Relaxed point defects in GaS (P63/mmc)

Each is one defect in a periodic cell, named by the atoms that it adds and removes. Nearby atoms may have rearranged, and its site needn't be the most stable one. Unless it was free, the lattice is the bulk crystal's, which may come from another functional.

One interstitial H atom (Ga64HS64, charge -1), relaxed in r2SCAN+rVV10:
129
Lattice="14.3239 0 0 7.162 12.4049 0 0 0 15.5072" pbc="T T T"
S 14.356 2.099 1.548
S 19.68 11.324 1.543
S 3.585 2.06 1.607
S 7.151 2.062 1.595
S 10.717 2.078 1.562
S 5.372 5.169 1.604
S 8.952 5.175 1.597
S 12.528 5.172 1.562
S 16.113 5.18 1.599
S 7.168 8.271 1.607
S 10.725 8.277 1.615
S 14.313 8.271 1.603
S 17.891 8.264 1.598
S 8.898 11.406 1.6
S 12.515 11.377 1.608
S 16.102 11.372 1.57
Ga 10.819 0.032 2.672
Ga 12.54 3.021 2.672
Ga 5.37 3.094 2.67
Ga 8.95 3.099 2.653
Ga 16.113 3.103 2.658
Ga 7.169 6.209 2.67
Ga 10.77 6.192 2.656
Ga 14.29 6.192 2.654
Ga 17.897 6.207 2.668
Ga 12.521 9.31 2.664
Ga 16.102 9.334 2.654
Ga 19.69 9.305 2.659
Ga 8.942 9.377 2.661
Ga 10.679 12.377 2.66
Ga 14.337 12.386 2.656
Ga 14.09 0.13 2.773
H 12.593 1.002 3.527
Ga 1.79 3.095 5.091
Ga 5.372 3.095 5.101
Ga 8.953 3.094 5.086
Ga 12.543 3.102 5.077
Ga 7.168 6.203 5.1
Ga 10.766 6.185 5.095
Ga 14.306 6.192 5.095
Ga 17.902 6.203 5.099
Ga 5.371 9.305 5.093
Ga 8.96 9.325 5.103
Ga 12.535 9.299 5.098
Ga 16.108 9.318 5.094
Ga 7.224 12.362 5.143
Ga 10.732 12.383 5.104
Ga 14.339 12.388 5.094
Ga 17.91 12.392 5.077
S 10.746 2.061 6.139
S 3.582 2.061 6.168
S 7.163 2.06 6.166
S 14.329 2.065 6.162
S 5.372 5.167 6.171
S 8.957 5.162 6.164
S 12.538 5.179 6.208
S 16.112 5.167 6.164
S 7.164 8.27 6.168
S 10.743 8.256 6.161
S 14.326 8.262 6.165
S 17.898 8.269 6.166
S 12.54 11.368 6.167
S 16.102 11.359 6.199
S 19.694 11.362 6.168
S 9.006 11.34 6.268
S 1.793 1.035 9.344
S 5.375 1.034 9.341
S 8.957 1.034 9.341
S 12.538 1.033 9.34
S 3.584 4.136 9.342
S 7.166 4.135 9.342
S 10.747 4.134 9.341
S 14.328 4.135 9.342
S 5.374 7.237 9.342
S 8.956 7.237 9.341
S 12.537 7.238 9.341
S 16.118 7.236 9.342
S 7.165 10.338 9.344
S 10.749 10.336 9.345
S 14.326 10.337 9.341
S 17.908 10.338 9.342
Ga 0.002 0 10.417
Ga 10.746 0 10.414
Ga 1.792 3.102 10.416
Ga 5.374 3.101 10.414
Ga 8.955 3.101 10.414
Ga 12.536 3.1 10.414
Ga 3.582 6.203 10.416
Ga 7.165 6.202 10.414
Ga 10.746 6.202 10.413
Ga 14.325 6.202 10.414
Ga 5.373 9.304 10.416
Ga 8.956 9.304 10.415
Ga 12.537 9.302 10.417
Ga 16.116 9.304 10.414
Ga 10.746 12.404 10.415
Ga 14.327 12.404 10.413
Ga 8.955 3.1 12.849
Ga 10.746 6.204 12.849
Ga 14.323 6.205 12.849
Ga 16.112 9.304 12.85
Ga 14.325 12.402 12.849
Ga 10.744 0 12.851
Ga 1.793 3.1 12.851
Ga 5.374 3.099 12.851
Ga 12.535 3.101 12.851
Ga 3.582 6.202 12.852
Ga 7.165 6.203 12.85
Ga 5.375 9.304 12.851
Ga 8.958 9.304 12.852
Ga 12.534 9.305 12.85
Ga 7.166 12.404 12.854
Ga 10.745 12.401 12.852
S 1.796 1.035 13.923
S 5.375 1.033 13.923
S 8.953 1.034 13.921
S 12.536 1.034 13.923
S 3.585 4.135 13.924
S 7.165 4.135 13.922
S 10.745 4.137 13.92
S 14.327 4.138 13.919
S 5.375 7.236 13.923
S 8.957 7.236 13.923
S 12.535 7.239 13.923
S 16.116 7.237 13.923
S 7.166 10.336 13.923
S 10.747 10.337 13.928
S 14.324 10.338 13.924
S 17.906 10.337 13.92

One interstitial H atom (Ga64HS64, atomic moments summing to 0.6 μB), relaxed in r2SCAN+rVV10:
129
Lattice="14.3239 0 0 7.162 12.4049 0 0 0 15.5072" pbc="T T T"
S 3.567 2.077 1.583
S 7.142 2.077 1.582
S 10.721 2.074 1.584
S 14.324 2.098 1.553
S 5.351 5.178 1.585
S 8.932 5.176 1.582
S 12.511 5.178 1.589
S 16.095 5.18 1.586
S 7.143 8.274 1.583
S 10.718 8.281 1.585
S 14.298 8.28 1.583
S 17.88 8.276 1.585
S 8.909 11.394 1.628
S 12.508 11.381 1.584
S 16.087 11.379 1.585
S 19.662 11.351 1.557
Ga 14.208 0.064 2.642
Ga 12.525 3.078 2.65
Ga 3.562 0.014 2.66
Ga 7.14 0.011 2.656
Ga 10.747 0.011 2.651
Ga 5.355 3.112 2.656
Ga 8.93 3.113 2.656
Ga 16.107 3.115 2.656
Ga 7.143 6.21 2.656
Ga 10.721 6.212 2.656
Ga 14.3 6.215 2.655
Ga 17.884 6.213 2.657
Ga 8.929 9.312 2.66
Ga 12.509 9.316 2.657
Ga 16.088 9.316 2.655
Ga 19.676 9.299 2.656
H 12.809 0.892 3.853
Ga 3.571 0.012 5.091
Ga 7.14 0.008 5.092
Ga 10.751 0.01 5.089
Ga 14.232 0.047 5.135
Ga 5.359 3.109 5.092
Ga 8.932 3.111 5.09
Ga 12.527 3.076 5.09
Ga 16.111 3.113 5.092
Ga 7.148 6.206 5.092
Ga 10.725 6.214 5.091
Ga 14.303 6.213 5.09
Ga 17.888 6.21 5.092
Ga 8.935 9.304 5.09
Ga 12.513 9.314 5.094
Ga 16.092 9.315 5.09
Ga 19.68 9.295 5.091
S 8.926 11.383 6.133
S 3.57 2.076 6.167
S 7.145 2.074 6.166
S 10.725 2.072 6.158
S 14.324 2.097 6.194
S 5.355 5.175 6.164
S 8.936 5.174 6.165
S 12.513 5.175 6.153
S 16.097 5.179 6.161
S 7.146 8.271 6.167
S 10.724 8.279 6.169
S 14.303 8.278 6.163
S 17.882 8.274 6.162
S 19.662 11.349 6.189
S 12.513 11.377 6.171
S 16.09 11.379 6.157
S 1.793 1.032 9.34
S 5.374 1.033 9.34
S 8.955 1.033 9.339
S 12.536 1.033 9.338
S 3.583 4.134 9.34
S 7.164 4.134 9.339
S 10.745 4.134 9.339
S 14.326 4.135 9.34
S 5.373 7.236 9.34
S 8.954 7.235 9.34
S 12.535 7.236 9.339
S 16.116 7.235 9.34
S 7.165 10.337 9.34
S 10.743 10.337 9.337
S 14.325 10.337 9.339
S 17.906 10.336 9.34
Ga 1.791 3.1 10.411
Ga 5.372 3.1 10.411
Ga 8.953 3.1 10.411
Ga 12.534 3.1 10.411
Ga 3.582 6.201 10.412
Ga 7.163 6.201 10.412
Ga 10.744 6.201 10.411
Ga 14.324 6.202 10.411
Ga 5.372 9.302 10.412
Ga 8.955 9.302 10.411
Ga 12.533 9.303 10.41
Ga 16.114 9.302 10.411
Ga 7.163 12.403 10.411
Ga 10.745 12.402 10.411
Ga 14.325 12.403 10.411
Ga 17.906 12.404 10.411
Ga 1.791 3.099 12.847
Ga 5.372 3.1 12.847
Ga 8.953 3.099 12.846
Ga 12.534 3.099 12.847
Ga 3.582 6.201 12.847
Ga 7.162 6.2 12.847
Ga 10.744 6.2 12.846
Ga 14.324 6.202 12.846
Ga 5.372 9.302 12.847
Ga 8.954 9.301 12.847
Ga 12.533 9.303 12.847
Ga 16.114 9.302 12.847
Ga 7.164 12.403 12.847
Ga 10.745 12.402 12.847
Ga 14.325 12.403 12.846
Ga 17.906 12.403 12.847
S 1.793 1.032 13.918
S 5.374 1.033 13.918
S 8.955 1.033 13.919
S 12.536 1.033 13.919
S 3.583 4.134 13.919
S 7.164 4.134 13.918
S 10.745 4.134 13.919
S 14.325 4.135 13.918
S 5.373 7.235 13.919
S 8.954 7.235 13.918
S 12.534 7.235 13.918
S 16.116 7.235 13.918
S 7.165 10.336 13.919
S 10.743 10.337 13.921
S 14.325 10.337 13.918
S 17.906 10.337 13.918

Ge in place of one Ga atom (Ga27GeS28, charge -1), relaxed in r2SCAN+rVV10:
56
Lattice="7.162 6.2024 0 -1.7905 9.3037 0 0 0 15.5072" pbc="T T T"
S 5.119 5.079 1.381
S 0.244 8.178 1.407
S -0.002 1.806 1.641
S 1.72 5.032 1.646
S 1.738 11.304 1.631
S 5.361 11.301 1.647
S 3.64 8.237 1.655
Ga 3.526 6.124 2.647
Ga -0.017 6.215 2.63
Ga 3.527 12.411 2.603
Ga 1.702 2.948 2.74
Ga 1.811 9.249 2.677
Ga 5.458 9.172 2.737
Ge 5.357 15.078 2.675
Ga 3.566 12.516 5.037
Ga 0.006 0.3 5.141
Ga 3.592 6.232 5.085
Ga -0.036 6.328 5.065
Ga 1.757 9.34 5.107
Ga 1.701 3.125 5.181
Ga 5.432 9.344 5.177
S 1.767 5.259 6.141
S 1.794 11.436 6.145
S 5.341 11.472 6.125
S 5.38 5.236 6.167
S -0.015 8.344 6.21
S 3.582 8.315 6.155
S -0.016 2.274 6.488
S 3.588 4.146 9.346
S 3.59 10.353 9.35
S 0.007 4.173 9.37
S 1.8 7.253 9.358
S 5.382 7.257 9.358
S 0.012 10.344 9.354
S 5.384 13.456 9.362
Ga 0.013 0.017 10.428
Ga 1.799 3.112 10.415
Ga 0.018 6.23 10.447
Ga 3.598 6.214 10.418
Ga 1.809 9.319 10.431
Ga 5.384 9.327 10.428
Ga 3.596 12.421 10.421
Ga 1.796 3.107 12.843
Ga 3.601 6.213 12.844
Ga 0.014 0.016 12.864
Ga 0.018 6.22 12.881
Ga 1.808 9.318 12.866
Ga 5.381 9.323 12.862
Ga 3.595 12.418 12.855
S 0.011 4.142 13.935
S 3.578 4.141 13.906
S 1.819 7.246 13.93
S 5.378 7.252 13.924
S 0.009 10.352 13.93
S 3.59 10.356 13.938
S 5.375 13.453 13.939

Ge in place of one Ga atom (Ga63GeS64, charge +1), relaxed in r2SCAN+rVV10:
128
Lattice="14.3239 0 0 7.162 12.4049 0 0 0 15.5072" pbc="T T T"
S 14.317 2.031 1.638
S 3.586 2.078 1.561
S 7.154 2.073 1.571
S 10.724 2.079 1.564
S 5.364 5.174 1.572
S 8.945 5.174 1.571
S 12.531 5.166 1.573
S 16.1 5.165 1.573
S 7.157 8.261 1.561
S 10.734 8.283 1.57
S 14.317 8.275 1.579
S 17.902 8.285 1.574
S 8.912 11.395 1.641
S 12.519 11.374 1.572
S 16.117 11.376 1.571
S 19.724 11.397 1.64
Ga 7.155 0.011 2.649
Ga 10.731 6.206 2.649
Ga 17.902 6.206 2.648
Ga 3.621 0.041 2.668
Ga 10.693 0.041 2.669
Ge 14.319 0.005 2.703
Ga 1.839 3.124 2.668
Ga 5.377 3.114 2.653
Ga 8.93 3.116 2.654
Ga 12.475 3.125 2.668
Ga 7.156 6.193 2.653
Ga 14.317 6.211 2.657
Ga 5.378 9.253 2.668
Ga 8.939 9.251 2.668
Ga 12.529 9.308 2.657
Ga 16.106 9.31 2.657
Ga 3.606 0.022 5.099
Ga 7.154 0.006 5.09
Ga 10.709 0.022 5.099
Ga 1.816 3.123 5.098
Ga 5.37 3.109 5.093
Ga 8.935 3.112 5.093
Ga 12.497 3.124 5.098
Ga 7.156 6.2 5.093
Ga 10.734 6.208 5.09
Ga 14.315 6.212 5.092
Ga 17.898 6.208 5.089
Ga 5.367 9.273 5.098
Ga 8.948 9.273 5.098
Ga 12.529 9.308 5.092
Ga 16.105 9.308 5.092
Ga 14.317 0.004 5.213
S 14.317 2.084 6.133
S 8.956 11.369 6.134
S 19.679 11.368 6.136
S 3.579 2.074 6.179
S 7.153 2.07 6.165
S 10.729 2.076 6.175
S 5.362 5.175 6.162
S 8.946 5.175 6.166
S 12.525 5.177 6.168
S 16.106 5.177 6.167
S 7.157 8.268 6.177
S 10.739 8.273 6.17
S 14.317 8.276 6.166
S 17.895 8.274 6.168
S 12.529 11.374 6.17
S 16.105 11.376 6.167
S 1.791 1.035 9.338
S 5.372 1.035 9.34
S 8.954 1.035 9.34
S 12.536 1.035 9.338
S 3.582 4.137 9.34
S 7.163 4.137 9.337
S 10.745 4.137 9.34
S 14.325 4.136 9.338
S 5.373 7.239 9.341
S 8.954 7.238 9.341
S 12.536 7.239 9.344
S 16.115 7.239 9.344
S 7.163 10.34 9.338
S 10.743 10.34 9.339
S 14.325 10.338 9.344
S 17.907 10.34 9.339
Ga 0.001 0.001 10.412
Ga 3.582 0.001 10.412
Ga 7.162 0.001 10.413
Ga 10.743 0.001 10.412
Ga 1.791 3.103 10.412
Ga 5.373 3.103 10.412
Ga 8.952 3.103 10.411
Ga 12.534 3.103 10.412
Ga 3.582 6.204 10.414
Ga 7.163 6.202 10.412
Ga 10.744 6.203 10.413
Ga 14.325 6.202 10.415
Ga 5.372 9.304 10.412
Ga 8.954 9.304 10.412
Ga 12.533 9.306 10.416
Ga 16.116 9.306 10.415
Ga 0.001 0.001 12.845
Ga 3.584 0.001 12.847
Ga 7.163 0.001 12.849
Ga 10.741 0.002 12.847
Ga 1.793 3.103 12.847
Ga 5.373 3.102 12.847
Ga 8.952 3.102 12.847
Ga 12.532 3.104 12.847
Ga 3.582 6.203 12.849
Ga 7.163 6.202 12.847
Ga 10.743 6.203 12.848
Ga 5.372 9.302 12.847
Ga 8.954 9.302 12.847
Ga 14.325 6.203 12.852
Ga 12.534 9.304 12.853
Ga 16.115 9.305 12.853
S 1.792 1.035 13.919
S 5.373 1.036 13.921
S 8.954 1.036 13.921
S 12.535 1.035 13.918
S 3.583 4.136 13.921
S 7.163 4.136 13.92
S 10.744 4.136 13.921
S 14.325 4.132 13.925
S 5.374 7.238 13.921
S 8.953 7.237 13.921
S 12.534 7.237 13.924
S 16.117 7.237 13.924
S 7.164 10.339 13.918
S 10.74 10.342 13.925
S 14.325 10.341 13.924
S 17.91 10.342 13.925

Ge in place of one Ga atom (Ga63GeS64, atomic moments summing to 0.6 μB), relaxed in r2SCAN+rVV10:
128
Lattice="14.3239 0 0 7.162 12.4049 0 0 0 15.5072" pbc="T T T"
S 9.054 11.338 1.486
S 19.553 11.339 1.498
S 7.141 2.048 1.589
S 3.565 2.054 1.609
S 10.712 2.054 1.605
S 12.529 5.083 1.618
S 16.073 5.079 1.617
S 5.352 5.154 1.581
S 8.927 5.156 1.582
S 10.749 8.222 1.571
S 14.301 8.223 1.583
S 17.851 8.219 1.568
S 7.136 8.271 1.559
S 12.538 11.344 1.583
S 16.069 11.345 1.579
S 14.301 1.877 1.664
Ga 7.14 6.203 2.647
Ga 8.955 9.288 2.609
Ga 19.641 9.282 2.611
Ga 1.757 3.01 2.716
Ga 12.521 3.01 2.712
Ga 5.363 3.092 2.664
Ga 8.923 3.095 2.663
Ga 10.733 6.163 2.656
Ga 14.302 6.16 2.671
Ga 17.87 6.159 2.654
Ga 12.525 9.275 2.653
Ga 16.08 9.276 2.651
Ge 7.143 12.157 2.708
Ga 10.76 12.382 2.655
Ga 14.305 12.383 2.664
Ga 17.842 12.386 2.657
Ga 3.557 0 5.091
Ga 7.136 0.004 5.099
Ga 10.712 0.001 5.093
Ga 5.349 3.104 5.099
Ga 8.926 3.106 5.099
Ga 7.135 6.205 5.084
Ga 10.715 6.208 5.09
Ga 14.297 6.202 5.106
Ga 17.88 6.208 5.089
Ga 8.916 9.329 5.051
Ga 12.511 9.306 5.089
Ga 16.084 9.306 5.088
Ga 19.677 9.322 5.052
Ga 14.289 0.128 5.22
Ga 12.524 3.096 5.151
Ga 16.077 3.102 5.154
S 7.136 8.285 6.125
S 10.701 8.286 6.14
S 17.89 8.283 6.141
S 3.566 2.059 6.175
S 7.137 2.07 6.173
S 10.708 2.06 6.176
S 5.346 5.174 6.162
S 8.924 5.175 6.163
S 12.496 5.184 6.179
S 16.098 5.187 6.181
S 14.297 8.27 6.169
S 8.924 11.377 6.158
S 12.507 11.368 6.166
S 16.086 11.367 6.168
S 19.662 11.37 6.162
S 14.301 2.174 6.336
S 1.794 1.033 9.344
S 5.373 1.033 9.343
S 8.953 1.033 9.343
S 12.533 1.033 9.344
S 3.582 4.135 9.341
S 7.163 4.134 9.342
S 10.743 4.135 9.34
S 14.325 4.142 9.347
S 5.372 7.236 9.34
S 8.953 7.236 9.34
S 12.535 7.235 9.339
S 16.114 7.235 9.34
S 7.163 10.339 9.339
S 10.745 10.337 9.341
S 14.325 10.339 9.341
S 17.905 10.337 9.341
Ga 0 -0.001 10.413
Ga 7.162 -0.001 10.415
Ga 1.79 3.103 10.413
Ga 5.371 3.1 10.414
Ga 8.953 3.1 10.413
Ga 12.534 3.102 10.412
Ga 3.58 6.202 10.412
Ga 7.162 6.202 10.412
Ga 10.744 6.202 10.411
Ga 14.324 6.206 10.419
Ga 5.372 9.303 10.411
Ga 8.952 9.304 10.411
Ga 12.535 9.301 10.412
Ga 16.113 9.301 10.411
Ga 10.745 12.402 10.415
Ga 17.903 12.402 10.415
Ga 0 -0.001 12.848
Ga 1.792 3.101 12.848
Ga 5.372 3.099 12.85
Ga 8.952 3.099 12.849
Ga 12.533 3.1 12.847
Ga 3.581 6.201 12.848
Ga 7.162 6.201 12.848
Ga 10.743 6.201 12.848
Ga 5.371 9.301 12.847
Ga 8.953 9.301 12.847
Ga 12.536 9.298 12.847
Ga 16.111 9.298 12.847
Ga 17.903 12.401 12.85
Ga 14.323 6.201 12.855
Ga 10.745 12.401 12.85
Ga 14.324 12.402 12.852
S 1.792 1.034 13.918
S 5.372 1.032 13.924
S 8.953 1.032 13.923
S 12.534 1.033 13.918
S 3.583 4.134 13.921
S 7.163 4.134 13.921
S 10.743 4.134 13.919
S 14.324 4.129 13.923
S 5.372 7.235 13.919
S 8.953 7.235 13.919
S 12.532 7.233 13.924
S 16.117 7.233 13.924
S 7.162 10.337 13.918
S 10.747 10.333 13.918
S 14.325 10.333 13.92
S 17.903 10.333 13.918

Ge in place of one Ga atom (Ga27GeS28, atomic moments summing to 0.6 μB), relaxed in HSE06:
56
Lattice="7.162 6.2024 0 -1.7905 9.3037 0 0 0 15.5072" pbc="T T T"
S 5.243 5.141 1.517
S 0.118 8.235 1.523
S 1.739 5.088 1.612
S 3.6 8.249 1.612
S 1.766 11.346 1.601
S 5.359 11.316 1.607
S -0.004 1.888 1.658
Ga -0.027 6.181 2.641
Ga 3.555 12.387 2.629
Ga 1.755 3.02 2.706
Ga 3.514 6.174 2.654
Ga 5.389 9.23 2.703
Ga 1.814 9.293 2.669
Ge 5.359 15.274 2.688
Ga 1.754 3.124 5.149
Ga -0.036 6.246 5.082
Ga 3.559 6.232 5.095
Ga 1.776 9.339 5.109
Ga 5.373 9.327 5.148
Ga 3.571 12.447 5.073
Ga -0.016 0.142 5.195
S 5.361 5.203 6.149
S 1.767 5.22 6.159
S -0.018 8.308 6.161
S 3.566 8.294 6.174
S 1.792 11.411 6.167
S 5.348 11.419 6.158
S -0.013 2.175 6.315
S 3.593 4.149 9.351
S 0.012 4.155 9.363
S 5.383 7.249 9.358
S 1.801 7.25 9.357
S 0.014 10.349 9.357
S 3.594 10.351 9.354
S 5.385 13.454 9.357
Ga 1.808 3.115 10.417
Ga 0.017 6.22 10.427
Ga 3.596 6.214 10.418
Ga -1.773 9.318 10.422
Ga 1.81 9.317 10.422
Ga 5.388 9.319 10.42
Ga 3.598 12.419 10.417
Ga 0.017 0.014 12.865
Ga 1.806 3.113 12.861
Ga 0.017 6.215 12.872
Ga 3.599 6.214 12.862
Ga 1.809 9.317 12.867
Ga 5.387 9.318 12.865
Ga 3.597 12.418 12.862
S 0.012 4.143 13.932
S 3.591 4.145 13.924
S 1.807 7.247 13.929
S 5.383 7.249 13.926
S 0.012 10.351 13.928
S 3.593 10.352 13.93
S 5.381 13.451 13.931

Ge in place of one Ga atom (Ga27GeS28, charge -1), relaxed in HSE06:
56
Lattice="7.162 6.2024 0 -1.7905 9.3037 0 0 0 15.5072" pbc="T T T"
S 5.097 5.086 1.39
S 0.266 8.178 1.423
S 1.735 11.311 1.636
S -0.002 1.782 1.682
S 1.714 5.03 1.658
S 3.649 8.248 1.66
S 5.357 11.304 1.656
Ga 3.515 6.136 2.641
Ga -0.023 6.216 2.625
Ga 3.524 12.421 2.592
Ga 1.7 2.947 2.743
Ga 5.462 9.176 2.74
Ga 1.821 9.257 2.677
Ge 5.358 15.054 2.666
Ga 3.572 12.519 5.037
Ga 0.004 0.309 5.129
Ga 3.589 6.227 5.086
Ga -0.043 6.324 5.066
Ga 1.754 9.339 5.113
Ga 1.706 3.127 5.188
Ga 5.429 9.343 5.184
S 1.76 5.26 6.136
S 3.58 8.309 6.149
S 1.801 11.436 6.136
S 5.339 11.47 6.127
S 5.39 5.24 6.158
S -0.028 8.344 6.198
S -0.015 2.269 6.477
S 3.591 4.148 9.347
S 3.592 10.353 9.348
S 0.007 4.169 9.364
S 1.798 7.254 9.36
S 5.384 7.253 9.354
S 0.012 10.349 9.353
S 5.385 13.455 9.355
Ga 0.015 0.015 10.421
Ga 1.801 3.116 10.41
Ga 0.016 6.227 10.438
Ga 3.598 6.216 10.413
Ga 1.81 9.321 10.423
Ga 5.386 9.324 10.419
Ga 3.598 12.42 10.414
Ga 0.017 0.016 12.868
Ga 1.8 3.109 12.852
Ga 0.017 6.222 12.882
Ga 3.598 6.21 12.854
Ga 1.808 9.317 12.87
Ga 5.383 9.319 12.866
Ga 3.594 12.418 12.862
S 0.01 4.143 13.928
S 3.582 4.14 13.913
S 1.816 7.247 13.93
S 5.378 7.248 13.925
S 0.011 10.353 13.931
S 3.591 10.353 13.934
S 5.375 13.454 13.937

One interstitial Zn atom (Ga28S28Zn), relaxed in r2SCAN+rVV10:
57
Lattice="7.162 6.2024 0 -1.7905 9.3037 0 0 0 15.5072" pbc="T T T"
S 5.383 5.241 1.509
S 5.301 11.438 1.505
S 1.782 11.541 1.476
S -0.013 2.159 1.554
S 1.747 5.232 1.564
S 3.571 8.343 1.59
S -0.023 8.366 1.592
Ga 1.769 3.175 2.636
Ga -0.083 6.244 2.618
Ga 3.582 6.223 2.618
Ga 7.121 6.295 2.618
Ga 5.356 9.396 2.626
Ga 1.777 9.561 2.628
Ga 3.564 12.505 2.629
Ga 1.778 7.562 4.163
Ga -0.001 0.077 5.054
Ga 1.765 3.177 5.087
Ga -0.221 6.129 5.106
Ga 3.711 6.087 5.121
Ga 5.334 9.334 5.069
Ga 3.554 12.484 5.104
Zn 1.771 9.756 5.196
S -0.01 2.134 6.147
S 1.725 5.24 6.131
S -0.013 8.303 6.064
S 3.556 8.252 6.075
S 5.49 5.209 6.254
S 5.228 11.345 6.26
S 1.769 11.667 6.316
S 0.015 4.187 9.333
S 1.804 7.287 9.328
S 5.388 7.29 9.332
S 0.013 10.385 9.332
S 3.591 10.38 9.338
S 5.388 13.484 9.343
S 3.594 4.2 9.354
Ga 0.018 0.049 10.408
Ga 1.806 3.151 10.406
Ga 0.025 6.253 10.41
Ga 3.6 6.271 10.414
Ga 1.805 9.35 10.41
Ga 5.393 9.354 10.409
Ga 3.598 12.451 10.409
Ga 0.018 0.049 12.846
Ga 1.806 3.152 12.844
Ga 0.023 6.254 12.847
Ga 3.601 6.269 12.849
Ga 1.806 9.351 12.847
Ga 5.393 9.354 12.847
Ga 3.599 12.451 12.845
S 0.015 4.188 13.918
S 3.592 4.193 13.905
S 1.803 7.288 13.929
S 5.39 7.29 13.924
S 0.013 10.388 13.918
S 3.593 10.383 13.916
S 5.386 13.486 13.913

One interstitial Zn atom (Ga28S28Zn, charge -2), loosely relaxed in r2SCAN+rVV10:
57
Lattice="7.162 6.2024 0 -1.7905 9.3037 0 0 0 15.5072" pbc="T T T"
Zn -0.323 10.417 0.224
S 1.523 11.316 1.409
S 5.532 11.388 1.456
S 3.527 8.265 1.627
S 5.319 5.02 1.669
S 1.814 5.199 1.666
S -0.082 8.335 1.714
S -0.095 2.016 1.78
Ga 1.753 3.126 2.727
Ga -0.017 6.203 2.69
Ga 3.638 6.167 2.732
Ga 1.851 9.44 2.726
Ga 5.137 9.486 2.716
Ga 6.982 6.058 2.843
Ga 3.63 12.011 2.788
Ga -0.026 6.293 5.137
Ga 1.806 9.468 5.134
Ga 5.329 9.461 5.13
Ga 1.835 3.185 5.154
Ga 3.636 6.292 5.182
Ga 3.726 12.679 5.157
Ga 7.08 6.261 5.252
S -0.003 2.198 6.164
S 1.803 5.272 6.179
S 0.007 8.37 6.195
S 3.569 8.391 6.195
S 1.858 11.515 6.194
S 5.418 11.456 6.287
S 5.339 5.366 6.463
S -0.157 10.399 9.151
S -0.043 4.161 9.296
S 3.555 4.178 9.323
S 1.724 7.241 9.318
S 3.574 10.37 9.274
S 5.343 13.421 9.335
S 5.281 7.278 9.363
Ga 1.758 3.119 10.302
Ga 7.106 6.218 10.305
Ga -0.009 6.186 10.406
Ga 1.647 9.432 10.353
Ga 3.526 12.401 10.383
Ga 3.503 6.327 10.509
Ga 5.291 9.331 10.453
Ga 2.739 8.717 12.369
Ga 1.847 3.037 12.738
Ga 5.348 15.393 12.719
Ga 3.601 12.268 12.831
Ga 0.079 6.125 12.856
Ga 3.597 6.058 12.909
Ga 5.45 9.26 12.873
S 0.09 10.159 13.566
S 0.134 4.035 13.948
S 5.445 7.135 13.904
S 5.393 13.366 13.856
S 3.602 3.955 13.953
S 1.816 7.157 13.959
S 3.672 10.276 13.972

One interstitial Zn atom (Ga28S28Zn, charge -1, atomic moments summing to 0.4 μB), loosely relaxed in r2SCAN+rVV10:
57
Lattice="7.162 6.2024 0 -1.7905 9.3037 0 0 0 15.5072" pbc="T T T"
S 1.783 11.521 1.44
S 1.757 5.204 1.543
S 5.371 5.204 1.522
S 5.317 11.404 1.507
S -0.003 2.119 1.565
S 3.587 8.325 1.581
S -0.01 8.361 1.611
Ga 1.782 3.149 2.622
Ga -0.091 6.232 2.62
Ga 3.573 6.207 2.62
Ga 7.111 6.235 2.644
Ga 5.367 9.358 2.639
Ga 1.827 9.568 2.636
Ga 3.584 12.45 2.655
Ga 1.713 7.539 4.139
Ga 1.771 3.189 5.075
Ga 3.695 6.106 5.121
Ga -0.326 6.17 5.084
Ga 7.147 6.269 5.062
Ga 5.338 9.324 5.079
Ga 3.596 12.477 5.108
Zn 1.846 9.774 5.16
S 0.008 8.326 6.043
S 1.692 5.262 6.104
S 3.561 8.259 6.088
S 0.006 2.143 6.15
S 5.47 5.223 6.27
S 5.222 11.314 6.315
S 1.769 11.681 6.312
S 0.015 4.178 9.336
S 3.594 4.186 9.343
S 1.805 7.275 9.324
S 5.386 7.283 9.334
S 0.012 10.373 9.331
S 3.588 10.373 9.339
S 5.389 13.477 9.344
Ga 0.017 0.045 10.412
Ga 1.81 3.143 10.408
Ga 0.027 6.247 10.413
Ga 3.599 6.256 10.413
Ga 1.803 9.34 10.412
Ga 5.391 9.35 10.411
Ga 3.595 12.447 10.411
Ga 0.014 0.085 12.847
Ga 1.81 3.175 12.844
Ga 0.021 6.282 12.848
Ga 3.597 6.294 12.846
Ga 1.801 9.379 12.847
Ga 5.391 9.389 12.845
Ga 3.598 12.49 12.845
S 0.017 4.211 13.916
S 3.59 4.221 13.908
S 1.8 7.314 13.928
S 5.384 7.319 13.917
S 0.012 10.413 13.924
S 3.588 10.412 13.909
S 5.388 13.515 13.914
